Relaxed point defects in Ta4Tl2O11 (R-3c)

Each is one defect in a periodic cell, named by the atoms that it adds and removes. Nearby atoms may have rearranged, and its site needn't be the most stable one. Unless it was free, the lattice is the bulk crystal's, which may come from another functional.

N in place of one O atom (NO65Ta24Tl12, charge +2, atomic moments summing to 0.8 μB), loosely relaxed in HSE06:
102
Lattice="-9.4893 -5.4786 0 -9.4893 5.4786 0 -3.1631 -1.8262 -12.4359" pbc="T T T"
Tl -6.296 -3.596 -12.394
Ta -3.251 -1.851 -12.394
Ta -15.793 -1.738 -12.432
Tl -15.823 -5.371 -12.187
Tl -19.057 -0.052 -12.21
O -8.211 -3.202 -11.364
O -10.935 -2.142 -11.259
O -17.327 -1.975 -11.252
O -8.859 -0.411 -11.258
O -15.16 -0.149 -11.257
O -11.754 2.331 -11.254
O -12.212 -5.915 -11.228
O -14.791 -2.897 -11.235
O -4.894 -2.071 -11.163
O -9.475 1.829 -9.771
O -12.64 -3.66 -9.745
O -15.797 1.824 -9.605
O -10.328 -4.134 -9.373
Ta -11.871 -5.513 -9.301
O -14.208 -5.402 -9.292
O -16.616 -3.983 -9.348
Ta -8.34 -3.648 -9.317
Ta -14.629 -3.375 -9.324
Ta -17.783 -2.059 -9.324
Ta -11.413 -2.07 -9.335
Ta -5.282 -1.852 -9.268
O -19.858 -1.456 -9.347
O -13.376 -1.418 -9.341
O -7.056 -1.145 -9.287
O -17.624 -0.059 -9.331
Ta -14.767 0.039 -9.299
O -10.935 -0.047 -9.337
Ta -8.688 0.002 -9.333
O -13.265 1.199 -9.281
Ta -11.451 2.035 -9.336
O -9.402 -1.907 -9.033
O -3.239 -1.862 -8.956
O -15.789 -1.732 -8.981
O -7.902 -3.496 -7.462
O -12.104 -5.131 -7.424
O -14.171 -3.349 -7.434
O -11.614 -2.461 -7.444
O -18 -2.428 -7.422
O -5.402 -2.416 -7.399
O -15.208 0.363 -7.432
O -8.906 0.358 -7.424
O -11.029 2.043 -7.422
Tl -19.01 -0.05 -6.447
Tl -12.606 0.006 -6.437
Tl -6.339 0.041 -6.444
Ta -12.641 -3.649 -6.212
Ta -15.828 1.806 -6.214
Ta -9.497 1.818 -6.22
Tl -9.474 -1.862 -5.99
Tl -15.786 -1.814 -5.989
Tl -3.238 -1.847 -6.004
O -11.097 -3.928 -4.995
O -13.175 -2.168 -5.002
O -6.944 -2.225 -5.022
O -16.823 0.559 -4.988
O -10.428 0.579 -4.983
O -4.159 0.629 -5.026
O -14.306 1.563 -5.009
O -7.93 1.612 -4.986
O -10.111 3.259 -4.999
O -6.367 0.027 -3.469
O -19.023 -0.137 -3.402
O -12.592 0.032 -3.442
O -2.483 -0.447 -3.159
O -12.059 2.387 -3.241
Ta -10.64 3.589 -3.156
Ta -10.628 -3.902 -3.109
O -8.73 -3.275 -3.094
O -11.093 -1.857 -3.091
Ta -7.127 -1.851 -3.105
O -4.908 -1.852 -3.145
O -17.089 -1.816 -3.117
Ta -13.398 -1.801 -3.111
O -8.733 -0.599 -3.089
O -14.935 -0.377 -3.066
Ta -17.013 0.147 -3.115
Ta -10.544 0.076 -3.11
Ta -4.387 0.246 -3.113
Ta -13.911 1.584 -3.093
Ta -7.442 1.751 -3.137
O -5.439 2.231 -3.08
O -12.633 -3.639 -2.699
O -9.472 1.884 -2.744
O -15.884 1.77 -2.649
O -10.542 -4.359 -1.203
O -6.899 -1.48 -1.204
O -13.179 -1.335 -1.185
O -17.575 0.057 -1.185
O -4.646 0.098 -1.168
O -11.023 0.312 -1.219
O -7.272 1.228 -1.195
O -13.54 1.49 -1.13
N -10.658 3.784 -0.979
Tl -15.779 -1.795 -0.207
Tl -9.483 -1.844 -0.227
Tl -9.564 1.948 -0.055
Ta -6.306 0.001 -0.043

N in place of one O atom (NO65Ta24Tl12, charge +1), loosely relaxed in HSE06:
102
Lattice="-9.4893 -5.4786 0 -9.4893 5.4786 0 -3.1631 -1.8262 -12.4359" pbc="T T T"
Tl -15.812 -5.361 -12.191
Tl -19.088 -0.07 -12.215
Tl -12.589 -0.034 -12.23
O -8.182 -3.221 -11.361
O -17.35 -1.987 -11.252
O -8.843 -0.421 -11.257
O -12.248 -5.911 -11.226
O -14.801 -2.89 -11.244
O -10.864 -2.197 -11.244
O -4.906 -2.074 -11.16
O -15.234 -0.144 -11.245
O -11.752 2.387 -11.237
O -12.643 -3.651 -9.756
O -9.489 1.823 -9.763
O -15.797 1.831 -9.585
O -10.324 -4.145 -9.372
Ta -11.876 -5.519 -9.345
O -14.226 -5.395 -9.298
O -16.621 -3.981 -9.349
Ta -8.343 -3.648 -9.326
Ta -14.629 -3.37 -9.327
Ta -17.793 -2.061 -9.332
Ta -11.408 -2.073 -9.339
Ta -5.28 -1.853 -9.27
O -19.858 -1.449 -9.349
O -13.385 -1.414 -9.348
O -7.056 -1.147 -9.276
O -17.614 -0.056 -9.329
O -10.947 -0.057 -9.346
Ta -14.794 0.038 -9.304
Ta -8.689 0.004 -9.316
O -13.278 1.2 -9.285
Ta -11.466 2.039 -9.331
O -9.4 -1.909 -9.019
O -15.797 -1.736 -8.983
O -3.243 -1.856 -8.948
O -7.905 -3.496 -7.461
O -11.611 -2.455 -7.455
O -12.119 -5.124 -7.438
O -14.178 -3.336 -7.445
O -18.006 -2.422 -7.421
O -5.396 -2.416 -7.394
O -15.215 0.353 -7.431
O -8.912 0.366 -7.427
O -11.034 2.049 -7.421
Tl -19.027 -0.052 -6.442
Tl -12.606 0.005 -6.44
Tl -6.348 0.047 -6.449
Ta -12.632 -3.659 -6.225
Ta -15.834 1.808 -6.22
Ta -9.51 1.857 -6.184
Tl -15.791 -1.825 -5.989
Tl -9.475 -1.843 -5.992
Tl -3.22 -1.84 -5.985
O -11.099 -3.906 -5.011
O -13.184 -2.164 -5.011
O -6.943 -2.223 -5.031
O -16.829 0.553 -4.995
O -10.442 0.585 -4.983
O -4.165 0.631 -5.045
O -14.306 1.559 -5.017
O -7.924 1.596 -4.987
O -10.098 3.262 -4.98
O -12.605 0.039 -3.457
O -6.355 0.017 -3.488
O -19.026 -0.117 -3.403
O -4.899 -1.86 -3.161
O -2.496 -0.436 -3.202
O -12.044 2.387 -3.198
Ta -10.621 -3.877 -3.102
O -8.731 -3.242 -3.115
O -17.097 -1.831 -3.117
Ta -13.404 -1.798 -3.119
O -11.089 -1.84 -3.098
Ta -7.131 -1.849 -3.106
O -8.72 -0.563 -3.083
O -14.944 -0.388 -3.081
Ta -17.009 0.126 -3.121
Ta -10.556 0.106 -3.096
Ta -4.379 0.254 -3.128
Ta -13.911 1.593 -3.1
Ta -7.458 1.719 -3.121
O -5.437 2.225 -3.092
Ta -10.635 3.609 -3.056
O -12.632 -3.632 -2.708
O -15.887 1.762 -2.666
O -9.465 1.873 -2.73
O -10.514 -4.258 -1.204
O -6.873 -1.499 -1.211
O -13.212 -1.339 -1.188
O -4.584 0.045 -1.169
O -17.585 0.05 -1.198
O -11.086 0.304 -1.239
O -7.176 1.189 -1.211
O -13.568 1.498 -1.13
N -10.648 3.879 -1.011
Tl -15.797 -1.817 -0.205
Tl -9.476 -1.835 -0.224
Tl -3.095 -1.779 -0.019
Ta -6.253 -0.028 -0.033
Ta -12.637 0.091 -0.008
Ta -9.612 5.399 -0.006

N in place of one O atom (NO65Ta24Tl12, atomic moments summing to 0.8 μB), loosely relaxed in HSE06:
102
Lattice="-9.4893 -5.4786 0 -9.4893 5.4786 0 -3.1631 -1.8262 -12.4359" pbc="T T T"
Ta -9.454 -1.852 -12.432
Tl -19.04 -0.055 -12.212
Tl -12.601 -0.012 -12.228
Tl -6.335 0.058 -12.196
O -8.413 -3.126 -11.254
O -12.16 -5.861 -11.217
O -14.812 -2.971 -11.236
O -10.972 -2.127 -11.229
O -4.798 -2.059 -11.175
O -17.352 -2.025 -11.239
O -8.898 -0.386 -11.241
O -15.222 -0.259 -11.23
O -11.697 2.414 -11.222
O -12.656 -3.648 -9.718
O -9.487 1.826 -9.739
O -6.324 -3.65 -9.64
Ta -11.878 -5.516 -9.341
O -14.225 -5.415 -9.304
O -10.34 -4.126 -9.336
O -16.622 -4.006 -9.328
Ta -8.369 -3.622 -9.342
Ta -14.643 -3.386 -9.32
Ta -11.43 -2.06 -9.32
Ta -17.803 -2.048 -9.325
Ta -5.27 -1.883 -9.306
O -19.845 -1.438 -9.32
O -13.402 -1.409 -9.325
O -7.061 -1.171 -9.309
O -17.614 -0.047 -9.336
Ta -14.817 0.036 -9.323
O -10.975 -0.038 -9.317
Ta -8.685 0.003 -9.313
O -13.304 1.22 -9.307
Ta -11.467 2.034 -9.321
O -9.431 -1.883 -8.977
O -15.806 -1.748 -8.971
O -3.233 -1.857 -8.944
O -7.897 -3.461 -7.454
O -12.121 -5.131 -7.415
O -14.197 -3.36 -7.426
O -17.998 -2.425 -7.416
O -11.636 -2.445 -7.424
O -5.382 -2.42 -7.419
O -15.229 0.359 -7.441
O -8.91 0.361 -7.417
O -11.034 2.054 -7.411
Tl -6.343 0.037 -6.452
Tl -19.017 -0.035 -6.444
Tl -12.616 0 -6.442
Ta -12.643 -3.665 -6.22
Ta -6.347 -3.664 -6.233
Ta -9.496 1.847 -6.186
Tl -9.482 -1.853 -5.987
Tl -15.793 -1.818 -5.985
Tl -3.21 -1.84 -5.985
O -11.105 -3.917 -5.002
O -13.193 -2.171 -5.008
O -6.923 -2.209 -5.028
O -16.816 0.571 -5.009
O -10.449 0.581 -4.995
O -4.17 0.619 -5.026
O -14.294 1.567 -5.025
O -7.92 1.591 -4.991
O -10.07 3.274 -4.997
O -12.603 0.023 -3.474
O -6.364 0.02 -3.482
O -19.005 -0.089 -3.444
O -12.022 2.381 -3.164
Ta -10.626 -3.88 -3.099
O -8.718 -3.244 -3.116
O -11.085 -1.854 -3.104
O -17.138 -1.823 -3.104
Ta -13.416 -1.809 -3.111
Ta -7.136 -1.845 -3.104
O -4.871 -1.839 -3.137
O -8.734 -0.589 -3.097
O -14.95 -0.404 -3.103
O -2.471 -0.441 -3.15
Ta -16.999 0.148 -3.119
Ta -10.564 0.103 -3.103
Ta -4.381 0.241 -3.109
Ta -13.881 1.597 -3.112
Ta -7.461 1.724 -3.104
O -5.453 2.238 -3.097
Ta -10.572 3.621 -3.075
O -9.476 1.835 -2.773
O -12.636 -3.644 -2.712
O -15.862 1.781 -2.696
O -10.5 -4.258 -1.198
O -6.891 -1.49 -1.202
O -13.196 -1.404 -1.191
O -17.507 0.139 -1.206
O -4.698 0.154 -1.181
O -11.089 0.281 -1.237
O -7.251 1.202 -1.213
O -13.609 1.343 -1.172
N -10.334 3.903 -1.111
Tl -15.794 -1.817 -0.221
Tl -9.483 -1.842 -0.22
Tl -12.561 3.673 -0.186
Ta -12.64 0.057 -0.001
Ta -9.558 5.406 -0.015

N in place of one O atom (NO65Ta24Tl12, charge -1), loosely relaxed in HSE06:
102
Lattice="-9.4893 -5.4786 0 -9.4893 5.4786 0 -3.1631 -1.8262 -12.4359" pbc="T T T"
Ta -9.488 -1.823 -12.433
Tl -18.996 -0.013 -12.199
Tl -12.661 0.029 -12.224
Tl -6.316 -0.009 -12.197
O -12.086 -5.809 -11.199
O -14.821 -3.046 -11.232
O -8.501 -3.041 -11.226
O -17.361 -2.077 -11.228
O -11.03 -2.087 -11.22
O -4.716 -2.05 -11.207
O -15.256 -0.353 -11.231
O -8.938 -0.355 -11.23
O -11.646 2.454 -11.206
O -12.654 -3.641 -9.681
O -6.324 -3.647 -9.69
O -9.489 1.825 -9.696
Ta -11.777 -5.487 -9.358
O -10.26 -4.133 -9.322
Ta -14.659 -3.481 -9.326
Ta -8.336 -3.488 -9.333
Ta -17.824 -1.998 -9.327
Ta -11.496 -1.991 -9.33
Ta -5.171 -1.982 -9.326
O -19.74 -1.342 -9.316
O -13.431 -1.337 -9.325
O -7.102 -1.338 -9.324
O -17.429 0.001 -9.331
Ta -14.949 0.002 -9.332
O -11.11 -0.004 -9.323
Ta -8.62 0.003 -9.316
O -4.795 0.009 -9.309
O -13.431 1.345 -9.326
O -7.103 1.352 -9.33
Ta -11.504 1.991 -9.333
O -15.815 -1.823 -8.964
O -9.489 -1.829 -8.958
O -3.162 -1.825 -8.948
O -12.103 -5.116 -7.418
O -14.209 -3.385 -7.428
O -7.871 -3.4 -7.433
O -17.975 -2.442 -7.434
O -11.661 -2.423 -7.424
O -5.331 -2.435 -7.421
O -8.924 0.349 -7.435
O -15.257 0.353 -7.428
O -11.033 2.073 -7.434
Tl -12.648 0.007 -6.459
Tl -6.322 0.004 -6.459
Tl -18.984 -0.01 -6.442
Ta -12.645 -3.663 -6.227
Ta -6.324 -3.652 -6.218
Ta -9.497 1.853 -6.198
Tl -15.82 -1.828 -5.978
Tl -9.484 -1.827 -5.988
Tl -12.632 3.649 -5.97
O -11.105 -3.899 -5.011
O -13.212 -2.177 -5.011
O -6.879 -2.179 -5.012
O -16.804 0.608 -5.019
O -10.476 0.586 -5.024
O -4.158 0.613 -5.011
O -14.263 1.574 -5.008
O -7.923 1.557 -5.016
O -10.029 3.288 -5.043
O -9.487 -5.476 -3.489
O -12.65 -0.005 -3.485
O -6.323 0 -3.476
Ta -10.637 -3.82 -3.103
O -15.033 -3.174 -3.114
O -8.704 -3.177 -3.119
O -17.343 -1.829 -3.116
Ta -13.521 -1.827 -3.116
O -11.025 -1.828 -3.115
Ta -7.191 -1.826 -3.107
O -4.703 -1.825 -3.112
O -15.036 -0.479 -3.111
O -8.708 -0.497 -3.114
O -2.398 -0.466 -3.113
Ta -16.972 0.168 -3.108
Ta -10.642 0.169 -3.119
Ta -4.312 0.172 -3.11
Ta -13.796 1.661 -3.109
Ta -7.482 1.66 -3.116
O -11.882 2.289 -3.122
Ta -10.363 3.665 -3.037
O -9.481 1.803 -2.78
O -12.651 -3.646 -2.744
O -15.811 1.825 -2.748
O -10.477 -4.235 -1.213
O -13.205 -1.471 -1.211
O -6.878 -1.473 -1.21
O -17.424 0.254 -1.226
O -11.105 0.252 -1.22
O -4.779 0.257 -1.212
O -13.644 1.213 -1.208
O -7.316 1.218 -1.212
N -10.085 3.947 -1.167
Tl -12.625 3.661 -0.253
Tl -15.828 -1.82 -0.236
Tl -9.482 -1.841 -0.224
Ta -9.521 5.401 -0.054
Ta -12.649 -0.002 -0.005

N in place of one O atom (NO65Ta24Tl12, charge +3), loosely relaxed in HSE06:
102
Lattice="-9.4893 -5.4786 0 -9.4893 5.4786 0 -3.1631 -1.8262 -12.4359" pbc="T T T"
Ta -9.455 -1.846 -12.43
Ta -15.742 -1.747 -12.411
Ta -12.724 3.591 -12.401
Tl -15.704 1.768 -12.301
Tl -15.818 -5.387 -12.19
Tl -19.049 -0.056 -12.202
O -8.227 -3.169 -11.388
O -11.037 -2.048 -11.282
O -17.27 -1.943 -11.261
O -8.867 -0.406 -11.25
O -15.015 -0.166 -11.262
O -11.781 2.183 -11.302
O -12.19 -5.977 -11.228
O -14.761 -2.916 -11.225
O -4.904 -2.102 -11.18
O -9.449 1.835 -9.797
O -12.639 -3.688 -9.749
O -15.796 1.788 -9.64
O -10.336 -4.113 -9.402
O -19.858 -1.479 -9.364
Ta -11.427 2.021 -9.36
Ta -11.876 -5.531 -9.3
O -14.198 -5.423 -9.292
O -16.599 -3.988 -9.341
Ta -8.328 -3.649 -9.307
Ta -14.63 -3.382 -9.319
Ta -17.772 -2.054 -9.321
Ta -11.402 -2.105 -9.348
Ta -5.282 -1.853 -9.28
O -13.357 -1.446 -9.31
O -7.06 -1.166 -9.296
O -17.658 -0.061 -9.331
Ta -14.709 0.023 -9.279
O -10.897 -0.041 -9.314
Ta -8.695 0.001 -9.332
O -13.23 1.174 -9.228
O -9.399 -1.917 -9.046
O -15.779 -1.728 -8.98
O -12.722 3.592 -8.982
O -7.888 -3.497 -7.467
O -12.094 -5.14 -7.426
O -14.17 -3.367 -7.428
O -11.61 -2.473 -7.434
O -17.992 -2.419 -7.43
O -5.403 -2.416 -7.416
O -15.187 0.37 -7.423
O -8.887 0.361 -7.416
O -11.014 2.039 -7.433
Tl -18.996 -0.042 -6.444
Tl -12.578 0.01 -6.444
Tl -6.337 0.04 -6.444
Ta -12.634 -3.644 -6.222
Ta -15.802 1.809 -6.207
Ta -9.496 1.825 -6.241
Tl -9.463 -1.882 -5.993
Tl -15.769 -1.792 -5.998
Tl -3.238 -1.845 -6.022
O -11.102 -3.946 -4.985
O -13.156 -2.157 -4.996
O -6.933 -2.222 -5.009
O -16.798 0.568 -4.987
O -10.392 0.565 -4.983
O -4.177 0.648 -5.018
O -14.291 1.592 -4.99
O -7.916 1.661 -4.988
O -10.127 3.263 -5.019
O -19.02 -0.139 -3.412
O -12.555 0.053 -3.416
O -6.398 0.064 -3.445
O -12.093 2.44 -3.271
Ta -7.413 1.822 -3.171
Ta -10.659 3.61 -3.193
Ta -10.647 -3.931 -3.105
O -8.706 -3.334 -3.077
O -14.932 -3.202 -3.089
O -11.095 -1.875 -3.099
O -17.078 -1.77 -3.117
Ta -13.375 -1.783 -3.118
Ta -7.103 -1.839 -3.098
O -4.917 -1.802 -3.11
O -8.748 -0.672 -3.104
O -2.48 -0.408 -3.128
Ta -10.51 0.03 -3.139
Ta -17.02 0.205 -3.109
Ta -4.406 0.269 -3.126
Ta -13.893 1.586 -3.077
O -14.901 -0.341 -3.046
O -9.473 1.892 -2.808
O -12.641 -3.628 -2.684
O -15.859 1.796 -2.617
O -10.546 -4.427 -1.199
O -6.918 -1.445 -1.181
O -13.096 -1.303 -1.186
O -17.553 0.044 -1.168
O -10.869 0.346 -1.176
O -4.796 0.269 -1.199
O -7.472 1.302 -1.132
O -13.466 1.521 -1.105
N -10.601 3.709 -0.989
Tl -9.458 1.971 -0.405
Tl -9.47 -1.901 -0.223
Tl -15.714 -1.778 -0.217
